Relaxed structures: In0.1875Ga0.8125Sb/In0.25Al0.75As on In0.725Ga0.275As(110)

Each layer is strained to the substrate's lattice, and an alloy is one quasirandom cell.

Bulk In0.1875Ga0.8125Sb, strained in its (110) plane (In0.1875Ga0.8125Sb), relaxed in r2SCAN+rVV10:
{"group": "Pmm2", "cell": {"a": 8.439, "b": 8.973, "c": 11.934}, "sites": [["Ga", "1a", 0, 0, 0.4973], ["Ga", "1a", 0, 0, 0.9972], ["Ga", "1b", 0, 0.5, 0.9987], ["Ga", "1c", 0.5, 0, 0.4979], ["Ga", "1c", 0.5, 0, 0.9975], ["Ga", "4i", 0.2473, 0.2445, 0.7497], ["Ga", "4i", 0.2485, 0.2449, 0.2453], ["In", "1b", 0, 0.5, 0.4963], ["In", "1d", 0.5, 0.5, 0.4962], ["In", "1d", 0.5, 0.5, 0.9957], ["Sb", "2e", 0.2482, 0, 0.6255], ["Sb", "2e", 0.2498, 0, 0.1234], ["Sb", "2f", 0.2409, 0.5, 0.1341], ["Sb", "2f", 0.2501, 0.5, 0.6416], ["Sb", "2g", 0, 0.2385, 0.3729], ["Sb", "2g", 0, 0.2487, 0.8801], ["Sb", "2h", 0.5, 0.238, 0.8729], ["Sb", "2h", 0.5, 0.2396, 0.3712]]}

Bulk In0.25Al0.75As, strained in its (110) plane (12 Al, 16 As and 4 In atoms), relaxed in r2SCAN+rVV10:
32
Lattice="8.4386 0 0 0 11.934 0 0 0 8.0042" pbc="T T T"
As 2.112 4.585 0.912
As 6.328 4.561 0.898
As 2.213 10.434 0.9
Al 4.235 11.887 0.948
In 8.422 11.87 0.945
Al 4.236 5.974 0.953
Al 8.422 5.977 0.956
As 6.226 10.347 0.991
As 4.221 1.332 2.998
In 2.129 2.975 3.012
In 6.31 2.975 3.013
As 4.321 7.37 3.012
As 8.337 7.396 3.002
In 2.125 8.891 3.025
Al 6.311 8.905 3.022
As 8.438 1.418 3.092
Al 4.235 5.969 5.044
Al 8.422 5.98 5.046
As 6.33 10.438 5.02
As 2.119 4.603 5.09
As 6.319 4.58 5.105
As 2.105 10.525 5.11
Al 4.231 11.893 5.052
Al 8.425 11.904 5.061
As 8.431 1.624 6.914
As 4.232 1.537 7.003
Al 2.123 3.013 6.99
Al 6.319 2.999 6.99
As 0.002 7.522 7.003
As 4.217 7.498 6.987
Al 2.126 8.92 6.984
Al 6.312 8.91 6.988

A superlattice of the two layers (24 Al, 32 As, 26 Ga, 14 In and 32 Sb atoms), relaxed in r2SCAN:
128
Lattice="8.4386 0 0 0 11.934 0 0 0 33.9553" pbc="T T T"
In 0.003 0.123 1.08
Ga 4.219 0.086 1.068
Sb 2.109 4.3 1.143
In 0.003 6.073 1.061
In 4.216 6.071 1.055
Sb 6.255 10.375 1.12
Sb 6.329 4.311 1.159
Sb 2.187 10.373 1.158
Sb 4.221 1.484 3.358
Sb 4.219 7.53 3.438
Sb 0.002 7.551 3.433
Ga 2.124 9.068 3.448
Ga 6.317 9.068 3.42
Sb 0 1.57 3.46
Ga 2.135 3.051 3.451
Ga 6.305 3.053 3.458
Ga 4.222 0.091 5.601
Ga 8.437 0.084 5.602
Sb 2.128 4.53 5.634
Sb 6.312 4.531 5.638
Ga 0.001 6.05 5.601
Ga 4.221 6.063 5.599
Sb 2.112 10.517 5.637
Sb 6.327 10.51 5.625
Sb 0 1.577 7.742
Sb 4.221 1.487 7.841
Ga 2.135 3.048 7.822
Ga 6.305 3.048 7.822
Sb 4.22 7.535 7.755
Sb 0.001 7.553 7.764
Ga 2.122 9.056 7.824
Ga 6.318 9.057 7.825
In -0.001 0.108 10.093
Ga 4.223 0.063 10.096
Sb 2.109 4.337 10.116
Sb 6.331 4.338 10.112
In 0 6.078 10.118
In 4.221 6.074 10.118
Sb 2.186 10.39 10.105
Sb 6.256 10.384 10.118
Sb 4.222 1.472 12.356
Ga 2.133 3.029 12.397
Ga 6.307 3.032 12.391
Ga 2.122 9.084 12.402
Ga 6.318 9.083 12.431
Sb 8.437 1.555 12.455
Sb 0.002 7.577 12.458
Sb 4.218 7.558 12.468
Ga 0.001 0.106 14.622
Ga 4.219 0.114 14.616
Sb 2.125 4.521 14.58
Sb 6.316 4.534 14.561
Ga 0.004 6.058 14.604
Ga 4.217 6.06 14.601
Sb 2.113 10.513 14.616
Sb 6.326 10.513 14.659
Sb 4.228 1.534 16.843
Sb 8.436 1.622 16.756
Ga 2.135 3.131 16.839
Ga 6.307 3.131 16.8
Sb 0.002 7.483 16.822
Sb 4.219 7.452 16.811
Ga 2.129 9.015 16.793
Ga 6.311 9.011 16.848
As 6.328 4.531 18.827
As 2.205 10.396 18.811
As 2.112 4.563 18.857
As 6.231 10.3 18.948
Al 4.24 11.788 18.947
In 8.414 11.796 18.913
Al 4.238 5.891 18.963
Al 8.421 5.894 18.959
In 2.127 2.91 20.927
In 6.311 2.908 20.923
In 2.122 8.831 20.93
As 4.219 1.28 20.953
As 0 1.366 21.04
As 4.319 7.324 20.975
As 8.337 7.346 20.964
Al 6.312 8.838 20.96
As 6.33 10.386 22.95
As 2.117 4.543 23.016
As 6.318 4.518 23.028
Al 4.232 5.911 22.993
Al 8.421 5.922 22.994
As 2.105 10.466 23.028
Al 4.229 11.837 23
Al 8.426 11.849 23.002
As 4.229 1.482 24.946
As 8.431 1.568 24.855
Al 6.317 2.94 24.922
Al 2.121 2.957 24.923
As 4.217 7.447 24.925
As 0.001 7.471 24.94
Al 2.126 8.868 24.915
Al 6.312 8.858 24.916
As 2.111 4.531 26.848
As 6.327 4.505 26.836
As 2.212 10.378 26.843
Al 4.235 5.918 26.884
Al 8.422 5.921 26.888
As 6.225 10.295 26.923
Al 4.234 11.838 26.898
In 8.421 11.821 26.894
As 4.22 1.294 28.945
As 4.321 7.302 28.941
As 8.335 7.327 28.933
Al 6.31 8.834 28.94
As -0.001 1.38 29.038
In 2.129 2.937 28.966
In 6.309 2.937 28.973
In 2.124 8.822 28.968
As 6.329 10.397 30.906
Al 4.235 5.909 30.981
Al 8.42 5.917 30.982
As 2.106 10.485 31.038
Al 4.233 11.819 30.975
Al 8.422 11.826 30.977
As 6.317 4.525 31.098
As 2.119 4.553 31.07
As 8.433 1.53 32.816
As 4.217 7.538 32.822
As 0 7.552 32.837
As 4.224 1.444 32.915
Al 6.314 2.848 32.909
Al 2.124 2.853 32.878
Al 2.119 8.886 32.902
Al 6.318 8.883 32.858
